Relaxed structures: Pnnm CaCl2(010) on P3221 SiO2(01-11)

4 cells of CaCl2(010) on 3 of SiO2(01-11), with [10-1] along [1-213]; the film is strained by +1.4% and −4.0% in the plane and +2.1% along its normal. The learned potential PET-MAD placed the film on the substrate, for up to three pairs of terminations. DFT then relaxed up to 6 Å on each side of the interface, with the rest of the substrate held and the rest of the film rigid, and the same atoms of each slab alone.

The interface (24 Ca, 48 Cl, 108 O and 54 Si atoms), relaxed in r2SCAN+rVV10:
234
Lattice="-2.437 6.8404 0 -12.185 -6.8404 0 0 0 51.84" pbc="T T F"
O -13.514 -1.362 6.532
O -8.64 -1.362 6.532
O -3.766 -1.362 6.532
O -10.377 -3.368 7.331
O -7.94 3.472 7.331
O -3.065 3.472 7.331
Si -9.454 -2.025 7.646
Si -4.58 -2.025 7.646
Si -2.143 4.815 7.646
O -12.298 -5.225 7.796
O -9.861 1.616 7.796
O -4.987 1.616 7.796
Si -10.875 -4.575 8.216
Si -8.438 2.265 8.216
Si -3.564 2.265 8.216
O -12.319 0.99 8.345
O -7.445 0.99 8.345
O -2.571 0.99 8.345
O -10.539 -0.976 8.435
O -5.665 -0.976 8.435
O -3.228 5.864 8.435
Si -10.815 0.562 8.502
Si -5.941 0.562 8.502
Si -1.067 0.562 8.502
O -13.479 -2.534 9.004
O -8.605 -2.534 9.004
O -6.168 4.306 9.004
O -11.085 -4.132 9.777
O -8.648 2.708 9.777
O -3.774 2.708 9.777
O -10.47 0.84 10.447
O -5.596 0.84 10.447
O -0.722 0.84 10.447
Si -13.465 -2.137 10.536
Si -8.591 -2.137 10.536
Si -6.154 4.703 10.536
O -12.473 -0.868 10.819
O -7.599 -0.867 10.819
O -2.725 -0.868 10.819
Si -12.012 -4.604 10.969
Si -9.575 2.236 10.969
Si -4.701 2.236 10.969
O -10.006 -1.704 11.17
O -5.132 -1.704 11.17
O -2.695 5.136 11.17
O -13.042 -3.454 11.398
O -8.168 -3.454 11.398
Si -11.025 -0.511 11.39
Si -6.151 -0.511 11.39
Si -1.277 -0.511 11.39
O -5.731 3.386 11.398
O -11.078 -4.918 12.225
O -8.641 1.922 12.225
O -3.767 1.922 12.225
O -11.078 -0.194 12.965
O -6.204 -0.194 12.965
O -1.33 -0.194 12.965
Si -11.053 -4.657 13.82
Si -8.616 2.183 13.82
Si -3.742 2.183 13.82
O -12.947 -1.725 13.969
O -8.073 -1.725 13.969
O -3.199 -1.725 13.969
O -10.093 -3.396 14.141
O -7.656 3.445 14.141
O -2.782 3.444 14.141
Si -12.012 -0.438 14.256
Si -7.138 -0.438 14.256
Si -2.264 -0.438 14.256
O -12.53 -4.321 14.371
O -10.093 2.519 14.371
O -5.219 2.519 14.371
O -12.947 0.849 14.543
O -8.073 0.849 14.543
O -3.199 0.849 14.543
Si -13.49 -3.06 14.691
Si -8.616 -3.06 14.691
Si -6.179 3.78 14.691
O -11.078 -0.683 15.546
O -6.204 -0.683 15.546
O -1.33 -0.683 15.546
O -13.515 -2.799 16.287
O -8.641 -2.799 16.287
O -6.204 4.042 16.287
Si -11.053 -0.421 17.142
Si -6.179 -0.421 17.142
Si -1.305 -0.421 17.142
O -10.51 -4.33 17.29
O -8.073 2.51 17.29
O -3.199 2.51 17.29
O -10.093 0.84 17.462
O -5.219 0.84 17.462
O -0.345 0.84 17.462
Si -9.575 -3.043 17.577
Si -7.138 3.797 17.577
Si -2.264 3.797 17.577
O -12.53 -0.085 17.692
O -7.656 -0.085 17.692
O -2.782 -0.085 17.692
O -10.51 -1.756 17.865
O -5.636 -1.756 17.865
O -3.199 5.085 17.865
Si -11.053 -5.665 18.013
Si -8.616 1.176 18.013
Si -3.742 1.176 18.013
O -8.641 -3.287 18.868
O -6.204 3.553 18.868
O -1.33 3.553 18.868
O -11.078 -5.403 19.608
O -8.641 1.437 19.608
O -3.767 1.437 19.608
Si -13.486 -3.059 20.474
Si -8.598 -3.045 20.476
Si -6.163 3.839 20.462
O -10.579 -0.13 20.55
O -5.651 -0.078 20.686
O -12.532 -1.809 20.828
O -0.698 -0.141 20.769
O -5.185 5.074 20.847
Si -11.968 -5.66 20.933
O -7.629 -1.804 20.85
Si -9.615 1.127 20.853
Si -4.706 1.213 20.886
O -10.074 -2.703 21.031
O -5.193 -2.661 21.019
O -2.778 4.094 21.047
O -12.943 -4.398 21.191
O -8.055 -4.394 21.192
O -5.637 2.499 21.19
Si -11.053 -1.451 21.367
Si -6.163 -1.43 21.414
Si -3.707 5.353 21.445
O -8.673 0.722 22.1
O -3.666 1.052 22.093
O -10.993 -5.825 22.206
O -11.041 -1.153 22.951
O -6.115 -1.19 23.012
O -3.734 5.49 23.067
Si -8.539 1.189 23.625
O -7.594 2.528 23.604
Si -3.699 1.249 23.68
Si -10.913 -5.571 23.797
O -12.971 -2.586 23.919
O -9.961 -4.285 24.075
O -2.708 2.46 24.08
O -7.939 -2.576 24.199
O -9.97 1.613 24.21
O -5.195 1.604 24.163
Si -11.892 -1.389 24.334
O -3.316 -0.152 24.308
O -12.394 -5.19 24.378
Si -6.921 -1.311 24.425
O -5.64 4.205 24.438
Si -4.625 5.534 24.418
O -12.807 -0.038 24.541
O -7.88 0.036 24.543
Si -6.259 2.743 24.452
Si -1.241 2.879 24.57
Si -8.486 -4.005 24.651
O -11.071 -1.777 25.614
O -6.05 -1.384 25.756
O -4.027 5.685 25.868
Cl -6.96 2.499 26.401
Cl -1.445 3.147 26.628
Cl -8.495 -4.124 26.691
Ca -3.894 -1.713 26.816
Cl -4.042 0.851 27.21
Ca -10.904 -2.702 27.549
Ca -6.891 -0.142 27.548
Ca -1.29 0.308 27.644
Cl -11.18 -5.35 28.449
Cl -8.858 -1.502 28.809
Cl -4.298 4.833 28.831
Cl -5.37 -1.696 29.226
Cl -6.706 1.766 29.345
Cl -12.551 -1.84 29.534
Cl -10.13 1.652 29.657
Cl -2.359 1.491 29.975
Ca -12.261 0.62 30.823
Ca -4.883 0.635 30.85
Ca -7.424 -2.84 30.86
Ca -2.58 4.029 30.878
Cl -9.734 -3.739 31.962
Cl -7.296 -0.319 31.962
Cl -4.859 3.101 31.962
Cl -2.422 6.522 31.962
Cl -10.954 -0.32 33.067
Cl -3.643 -0.32 33.067
Cl -8.517 3.1 33.067
Cl -1.206 3.1 33.067
Ca -11.048 -2.828 34.167
Ca -8.611 0.592 34.167
Ca -1.3 0.592 34.167
Ca -6.174 4.012 34.167
Cl -11.144 -5.335 35.268
Cl -8.707 -1.915 35.268
Cl -6.27 1.505 35.268
Cl -3.833 4.925 35.268
Cl -12.358 -1.912 36.371
Cl -5.047 -1.912 36.371
Cl -9.921 1.508 36.371
Cl -2.61 1.508 36.371
Ca -7.39 -2.825 37.47
Ca -12.264 0.595 37.47
Ca -4.953 0.595 37.47
Ca -2.516 4.015 37.47
Cl -9.734 -3.739 38.569
Cl -7.296 -0.319 38.569
Cl -4.859 3.101 38.569
Cl -2.422 6.522 38.569
Cl -10.954 -0.32 39.674
Cl -3.643 -0.32 39.674
Cl -8.517 3.1 39.674
Cl -1.206 3.1 39.674
Ca -11.05 -2.828 40.768
Ca -8.613 0.592 40.768
Ca -1.302 0.592 40.768
Ca -6.176 4.012 40.768
Cl -11.082 -5.382 41.78
Cl -8.645 -1.962 41.78
Cl -6.208 1.459 41.78
Cl -3.771 4.879 41.78
Cl -12.255 -1.984 43.047
Cl -4.944 -1.984 43.047
Cl -9.818 1.436 43.047
Cl -2.507 1.436 43.047
Ca -7.436 -2.789 44.039
Ca -12.31 0.631 44.039
Ca -4.999 0.631 44.039
Ca -2.562 4.051 44.039
Cl -9.479 -3.912 45.317
Cl -14.353 -0.491 45.317
Cl -7.042 -0.491 45.317
Cl -4.605 2.929 45.317

The strained slab of Pnnm CaCl2(010) alone (24 Ca and 48 Cl atoms), relaxed in r2SCAN+rVV10:
72
Lattice="-2.437 6.8404 0 -12.185 -6.8404 0 0 0 33.6" pbc="T T F"
Cl -10.668 -0.552 7.287
Cl -3.359 -0.547 7.29
Cl -13.179 -3.918 7.359
Cl -8.31 2.927 7.36
Ca -11.092 -2.826 8.601
Ca -8.658 0.597 8.601
Ca -1.346 0.597 8.604
Ca -6.222 4.016 8.603
Cl -11.021 -5.458 9.558
Cl -8.607 -2.017 9.597
Cl -6.147 1.386 9.56
Cl -3.732 4.818 9.596
Cl -12.299 -2.002 10.863
Cl -4.986 -2.002 10.866
Cl -9.865 1.418 10.863
Cl -2.551 1.416 10.865
Ca -7.398 -2.866 11.866
Ca -12.275 0.556 11.863
Ca -4.964 0.556 11.863
Ca -2.523 3.974 11.866
Cl -9.737 -3.778 12.958
Cl -7.3 -0.358 12.958
Cl -4.863 3.062 12.958
Cl -2.426 6.483 12.958
Cl -10.957 -0.359 14.063
Cl -3.646 -0.359 14.063
Cl -8.52 3.061 14.063
Cl -1.209 3.061 14.063
Ca -11.052 -2.867 15.162
Ca -8.615 0.553 15.162
Ca -1.304 0.553 15.162
Ca -6.178 3.973 15.162
Cl -11.147 -5.374 16.264
Cl -8.71 -1.954 16.264
Cl -6.273 1.466 16.264
Cl -3.836 4.886 16.264
Cl -12.361 -1.951 17.366
Cl -5.05 -1.951 17.366
Cl -9.924 1.469 17.366
Cl -2.613 1.469 17.366
Ca -7.393 -2.865 18.466
Ca -12.267 0.556 18.466
Ca -4.956 0.556 18.466
Ca -2.519 3.976 18.466
Cl -9.737 -3.778 19.565
Cl -7.3 -0.358 19.565
Cl -4.863 3.062 19.565
Cl -2.426 6.483 19.565
Cl -10.957 -0.359 20.67
Cl -3.646 -0.359 20.67
Cl -8.52 3.061 20.67
Cl -1.209 3.061 20.67
Ca -11.054 -2.867 21.764
Ca -8.617 0.553 21.764
Ca -1.306 0.553 21.764
Ca -6.18 3.973 21.764
Cl -11.086 -5.421 22.775
Cl -8.649 -2.001 22.775
Cl -6.212 1.42 22.775
Cl -3.775 4.84 22.775
Cl -12.258 -2.023 24.042
Cl -4.947 -2.023 24.042
Cl -9.822 1.397 24.042
Cl -2.51 1.397 24.042
Ca -7.439 -2.828 25.035
Ca -12.313 0.592 25.035
Ca -5.002 0.592 25.035
Ca -2.565 4.012 25.035
Cl -9.482 -3.951 26.313
Cl -14.356 -0.531 26.313
Cl -7.045 -0.531 26.313
Cl -4.608 2.89 26.313
